Relaxed structures from a DFT study of the aqueous equilibrium [MnCl2(H2O)4] ⇌ [MnCl2(OH)(H2O)2]⁻ + H2O + H⁺

They can include metastable forms and fragments. Learned potentials proposed many of the starting structures.

A dissolved species (2 Cl, 8 H, 1 Mn and 4 O atoms, sextet), relaxed in B3LYP-D4 in a continuum of water:
15
pbc="F F F"
Mn -0.067 -0.02 0.14
Cl -2.465 -0.235 -0.334
Cl 2.351 0.189 0.589
O -0.475 1.393 1.867
O -0.162 -1.756 1.596
O 0.417 -1.464 -1.551
O 0.057 1.756 -1.275
H -0.193 -1.453 -2.305
H 0.921 1.883 -1.7
H -0.812 -2.443 1.377
H 0.273 1.977 2.07
H 0.682 -2.224 1.702
H -0.589 1.755 -2.001
H 1.301 -1.342 -1.933
H -1.239 1.983 1.758

A dissolved species (2 Cl, 6 H, 1 Mn and 3 O atoms, sextet), relaxed in B3LYP-D4 in a continuum of water:
12
pbc="F F F"
Mn -0.043 0.646 -0.329
Cl 1.311 2.477 0.368
Cl -1.653 0.678 -2.082
O 0.246 -1.226 0.789
O -1.601 1.056 1.257
O 1.566 -0.202 -1.666
H -0.49 -1.552 1.331
H -2.38 0.477 1.258
H 2.41 -0.416 -1.234
H -1.281 1.057 2.173
H 1.331 -0.997 -2.172
H 0.584 -1.997 0.306

A dissolved species (2 Cl, 4 H, 1 Mn and 2 O atoms, sextet), relaxed in B3LYP-D4 in a continuum of water:
9
pbc="F F F"
Mn -0.858 0.042 0.277
Cl -1.382 1.561 1.972
Cl -2.425 -1.383 -0.709
O 0.731 -1.222 0.998
O 0.101 1.176 -1.281
H 1.522 -0.802 1.375
H 1.058 -1.924 0.411
H 0.742 1.861 -1.026
H 0.511 0.691 -2.017

A dissolved species (2 Cl, 8 H, 1 Mn and 4 O atoms, sextet), relaxed in B3LYP-D4 in a continuum of water:
15
pbc="F F F"
Mn 0.237 -0.698 0.257
Cl 1.738 -1.121 2.144
Cl -0.385 -2.877 -0.669
O -0.903 0.279 -1.494
O -1.697 -0.641 1.449
O 2.015 -0.319 -1.106
O 0.295 1.532 0.841
H 1.011 1.689 1.479
H -1.53 0.976 -1.244
H -2.064 0.244 1.601
H 1.86 0.334 -1.808
H 2.811 -0.01 -0.643
H 0.469 2.147 0.111
H -1.436 -0.383 -1.963
H -2.419 -1.151 1.046

A dissolved species (2 Cl, 6 H, 1 Mn and 3 O atoms, sextet), relaxed in B3LYP-D4 in a continuum of water:
12
pbc="F F F"
Mn -0.067 0.099 -0.609
Cl -1.99 -0.496 -1.886
Cl 1.917 1.036 -1.533
O -0.909 2.108 -0.025
O -0.092 -0.266 1.555
O 0.673 -2.045 -0.597
H -1.743 2.092 0.472
H -0.316 2.681 0.489
H 0.467 -0.979 1.905
H 0.031 0.488 2.154
H 0.391 -2.567 -1.366
H 1.638 -2.151 -0.559

A dissolved species (2 Cl, 10 H, 1 Mn and 5 O atoms, sextet), relaxed in B3LYP-D4 in a continuum of water:
18
pbc="F F F"
Mn 0.137 0.129 -0.094
Cl -2.104 1.13 -0.197
Cl 2.163 -1.219 0.227
O -0.915 -1.959 -0.801
O 0.73 1.417 1.847
O 0.251 -0.079 -2.449
O -0.686 -0.909 2.028
O 1.232 2.043 -0.848
H -1.853 -1.965 -0.554
H -0.524 -2.714 -0.334
H 0.33 0.787 2.473
H 1.685 1.35 2.005
H -0.287 0.583 -2.912
H -0.237 -0.913 -2.549
H -1.646 -1.035 1.985
H -0.315 -1.799 2.135
H 1.097 2.79 -0.244
H 0.943 2.364 -1.716

A dissolved species with 12 outer waters (2 Cl, 32 H, 1 Mn and 16 O atoms, sextet), relaxed in B3LYP-D4 in a continuum of water:
51
pbc="F F F"
Mn -0.233 -0.533 0.9
Cl -2.803 -0.512 0.206
Cl 2.265 -0.454 1.526
O -0.805 0.668 2.683
O -0.559 -2.313 2.116
O 0.273 -1.713 -0.928
O 0.003 1.37 -0.261
H -0.517 -2.044 -1.426
H 0.892 1.4 -0.69
H -1.493 -2.528 2.347
H -0.046 1.199 3.026
H -0.092 -3.174 1.964
H -0.666 1.499 -0.987
H 0.792 -1.212 -1.606
H -1.505 1.328 2.461
O 1.64 -0.352 -2.868
H 2.347 -0.853 -3.301
H 2.086 0.356 -2.345
O 2.646 1.387 -1.049
H 2.808 0.868 -0.234
H 2.851 2.33 -0.824
O -3.258 -2.571 2.594
H -3.411 -1.971 1.835
H -3.661 -3.413 2.33
O 0.626 3.66 1.141
H 0.244 2.892 0.652
H -0.092 4.304 1.239
O 2.973 3.983 -0.26
H 2.116 4.022 0.229
H 2.888 4.631 -0.975
O 2.392 -3.297 -0.086
H 2.727 -2.579 0.483
H 1.609 -2.872 -0.505
O 0.843 -4.617 1.741
H 0.342 -5.311 1.286
H 1.465 -4.257 1.059
O 1.459 2.122 3.306
H 1.233 2.774 2.603
H 1.978 1.439 2.837
O -2.861 2.276 1.77
H -3.061 1.552 1.144
H -2.514 2.991 1.214
O -1.955 -2.252 -2.409
H -2.513 -1.777 -1.764
H -1.688 -1.562 -3.058
O -1.943 1.574 -2.121
H -1.615 0.999 -2.853
H -2.522 0.988 -1.598
O -0.874 -0.183 -3.95
H -0.888 -0.056 -4.91
H 0.076 -0.204 -3.685

A dissolved species (2 Cl, 3 H, 1 Mn and 2 O atoms, charge -1, sextet), relaxed in B3LYP-D4 in a continuum of water:
8
pbc="F F F"
Mn 0.452 0.557 -0.043
Cl 2.718 -0.131 0.253
Cl 0.003 1.741 -2.062
O -0.349 1.248 1.633
O -0.638 -1.334 -0.428
H -0.659 -1.966 0.309
H -1.18 1.735 1.536
H -0.347 -1.849 -1.199

A dissolved species (2 Cl, 1 H, 1 Mn and 1 O atoms, charge -1, sextet), relaxed in B3LYP-D4 in a continuum of water:
5
pbc="F F F"
Mn -0.208 0.339 -0.095
Cl -2.276 1.052 -0.936
Cl 1.374 1.985 0.437
O 0.121 -1.562 0.123
H 0.989 -1.815 0.471

A dissolved species (2 Cl, 3 H, 1 Mn and 2 O atoms, charge -1, sextet), relaxed in B3LYP-D4 in a continuum of water:
8
pbc="F F F"
Mn -0.371 0.629 -0.158
Cl -0.585 1.381 -2.41
Cl -2.386 0.501 1.112
O 1.198 1.433 0.75
O 0.05 -1.526 -0.465
H 1.185 1.4 1.717
H 0.907 -1.734 -0.873
H 0.003 -2.084 0.329

A dissolved species (2 Cl, 3 H, 1 Mn and 2 O atoms, charge -1, sextet), relaxed in B3LYP-D4 in a continuum of water:
8
pbc="F F F"
Mn -0.406 -0.384 0.522
Cl -0.647 0.248 2.809
Cl 0.355 -2.615 0.158
O 1.341 0.812 -0.135
O -1.905 0.269 -0.599
H 1.148 1.489 -0.804
H -1.993 -0.143 -1.471
H 2.107 0.323 -0.48

A dissolved species (2 Cl, 3 H, 1 Mn and 2 O atoms, charge -1, sextet), relaxed in B3LYP-D4 in a continuum of water:
8
pbc="F F F"
Mn -0.193 0.616 0.323
Cl 1.01 0.741 2.378
Cl -2.562 0.82 0.517
O 0.142 -1.515 -0.185
O 0.516 1.601 -1.244
H -0.115 -2.165 0.49
H 1.475 1.725 -1.27
H -0.273 -1.823 -1.008

A dissolved species (2 Cl, 3 H, 1 Mn and 2 O atoms, charge -1, sextet), relaxed in B3LYP-D4 in a continuum of water:
8
pbc="F F F"
Mn 0.521 0.546 -0.091
Cl 2.845 0.018 -0.055
Cl -0.239 1.824 -1.956
O -0.152 1.085 1.695
O -0.363 -1.428 -0.583
H -1.305 -1.428 -0.824
H -1.03 1.493 1.71
H -0.277 -2.109 0.104

A dissolved species with 12 outer waters (2 Cl, 27 H, 1 Mn and 14 O atoms, charge -1, sextet), relaxed in B3LYP-D4 in a continuum of water:
44
pbc="F F F"
Mn -1.444 -1.249 0.651
Cl -1.265 -0.435 2.92
Cl -1.667 -3.622 0.514
O 0.474 -0.817 -0.208
O -2.782 -0.19 -0.412
H 0.602 0.173 -0.28
H -2.978 -0.516 -1.302
H 1.217 -1.117 0.387
O -4.916 0.504 1.005
H -5.529 0.975 0.421
H -4.158 0.213 0.412
O 1.284 3.532 -2.204
H 0.329 3.791 -2.242
H 1.457 3.081 -3.043
O -3.197 2.158 2.418
H -2.575 1.465 2.715
H -3.913 1.637 1.978
O 1.599 1.077 2.441
H 1.382 1.457 1.56
H 0.752 0.681 2.726
O 2.822 -3.834 -1.132
H 2.192 -3.316 -1.685
H 2.328 -3.99 -0.293
O 2.436 -1.407 1.526
H 2.341 -0.512 1.93
H 3.272 -1.428 1.002
O 1.449 -4.002 1.31
H 1.72 -3.087 1.542
H 0.499 -3.927 1.088
O 0.712 1.83 -0.097
H -0.252 2.059 -0.035
H 1.049 2.379 -0.844
O -1.96 2.309 -0.104
H -2.28 1.384 -0.331
H -2.346 2.468 0.787
O 4.545 -1.933 -0.154
H 4.703 -1.27 -0.842
H 3.977 -2.624 -0.585
O -1.38 4.177 -2.003
H -1.931 4.026 -2.786
H -1.683 3.509 -1.338
O 0.965 -2.258 -2.511
H 1.389 -1.677 -3.16
H 0.761 -1.674 -1.742

A dissolved species with 12 outer waters (2 Cl, 27 H, 1 Mn and 14 O atoms, charge -1, sextet), relaxed in B3LYP-D4 in a continuum of water:
44
pbc="F F F"
Mn 1.716 -1.426 0.929
Cl 1.123 -1.272 3.25
Cl 2.177 -3.682 0.215
O 3.62 -0.468 0.744
O 0.299 -0.538 -0.181
H 3.715 0.214 0.023
H 0.228 -0.767 -1.128
H 4.334 -1.137 0.601
O -2.062 -0.822 2.827
H -1.977 -0.074 2.183
H -1.132 -1.026 3.058
O -2.902 -1.322 -2.01
H -2.641 -1.687 -1.132
H -3.054 -0.365 -1.843
O -2.953 1.432 -1.469
H -3.745 1.979 -1.361
H -2.546 1.35 -0.565
O 1.131 1.945 -0.895
H 0.556 2.041 -1.694
H 0.882 1.038 -0.56
O 3.763 1.438 -1.149
H 2.801 1.688 -1.165
H 3.944 1.064 -2.025
O -0.648 1.83 -3.022
H -0.48 0.87 -3.158
H -1.5 1.835 -2.532
O -0.054 3.29 1.172
H 0.432 2.924 0.39
H -0.475 4.101 0.851
O -1.633 1.005 0.848
H -1.173 1.845 1.078
H -0.918 0.434 0.439
O -1.793 -2.31 0.347
H -2.104 -1.984 1.214
H -1.005 -1.738 0.174
O 5.22 -2.666 0.409
H 4.399 -3.183 0.273
H 5.688 -2.717 -0.439
O -3.461 0.005 5.051
H -3.068 0.848 5.321
H -2.939 -0.271 4.259
O -0.362 -0.955 -2.961
H -0.105 -1.586 -3.649
H -1.297 -1.182 -2.716

A dissolved species with 12 outer waters (2 Cl, 29 H, 1 Mn and 15 O atoms, charge -1, sextet), relaxed in B3LYP-D4 in a continuum of water:
47
pbc="F F F"
Mn 0.65 -0.552 1.286
Cl -0.458 0.312 3.289
Cl 2.562 -2.08 1.058
O 2.006 1.229 1.091
O -0.21 -0.124 -0.524
H 1.513 2.038 0.798
H -0.54 -0.957 -0.889
H 2.644 1.024 0.36
O -0.755 -2.403 1.326
H -1.665 -2.028 1.271
H -0.573 -2.876 0.478
O 0.677 3.139 -2.541
H 0.563 3.235 -1.566
H -0.196 3.331 -2.915
O -1.759 2.642 1.472
H -2.153 2.074 0.77
H -1.396 1.999 2.116
O 0.334 -3.511 -0.953
H 0.168 -2.97 -1.763
H 1.174 -3.172 -0.59
O 1.341 0.404 -2.546
H 1.155 1.352 -2.727
H 0.764 0.225 -1.733
O 3.326 1.49 3.517
H 4.232 1.757 3.304
H 2.877 1.42 2.644
O -2.515 0.965 -0.635
H -2.58 1.627 -1.339
H -1.545 0.628 -0.625
O 3.574 0.284 -0.953
H 3.479 -0.593 -0.533
H 2.836 0.317 -1.615
O -0.272 -1.965 -3.207
H 0.261 -1.145 -3.164
H -1.188 -1.684 -2.974
O -0.198 -3.855 3.614
H -0.898 -4.517 3.71
H -0.43 -3.364 2.792
O 0.538 3.342 0.229
H 0.82 4.213 0.549
H -0.332 3.159 0.68
O -3.056 -0.855 1.56
H -3.063 -0.241 0.8
H -2.516 -0.393 2.229
O -2.857 -1.309 -2.35
H -2.846 -0.527 -1.755
H -3.494 -1.085 -3.044

A dissolved species with 12 outer waters (2 Cl, 29 H, 1 Mn and 15 O atoms, charge -1, sextet), relaxed in B3LYP-D4 in a continuum of water:
47
pbc="F F F"
Mn -0.017 0.712 0.14
Cl 0.519 1.321 2.454
Cl 1.234 -0.965 -1.213
O 1.518 2.272 -0.616
O -1.431 1.981 -0.642
H 1.056 3.137 -0.494
H -2.342 1.736 -0.421
H 1.581 2.143 -1.596
O -1.587 -0.82 0.629
H -2.457 -0.547 0.233
H -1.399 -1.729 0.273
O -1.493 -1.05 3.374
H -1.652 -1.04 2.4
H -0.932 -0.259 3.486
O 3.973 1.926 0.566
H 3.106 2.112 0.13
H 4.639 2.299 -0.031
O -0.295 4.313 -0.243
H -0.872 3.502 -0.391
H -0.44 4.877 -1.017
O 1.464 1.589 -3.273
H 1.563 0.656 -3.011
H 0.484 1.703 -3.358
O -1.271 1.822 -3.213
H -1.645 2.626 -3.605
H -1.35 1.938 -2.2
O 3.889 -0.837 0.611
H 4.006 0.144 0.592
H 3.131 -0.986 0.01
O 0.239 -4.72 1.543
H 0.369 -4.075 2.291
H -0.338 -5.411 1.9
O -3.846 0.03 -0.579
H -3.625 -0.112 -1.536
H -4.654 -0.481 -0.42
O -2.988 -0.313 -3.148
H -2.391 0.465 -3.284
H -3.659 -0.247 -3.844
O -0.904 -3.213 -0.431
H -0.136 -2.785 -0.856
H -0.511 -3.788 0.274
O 0.592 -2.909 3.514
H -0.183 -2.299 3.497
H 1.36 -2.321 3.315
O 2.599 -1.054 3.046
H 3.101 -1.057 2.194
H 1.998 -0.288 2.949
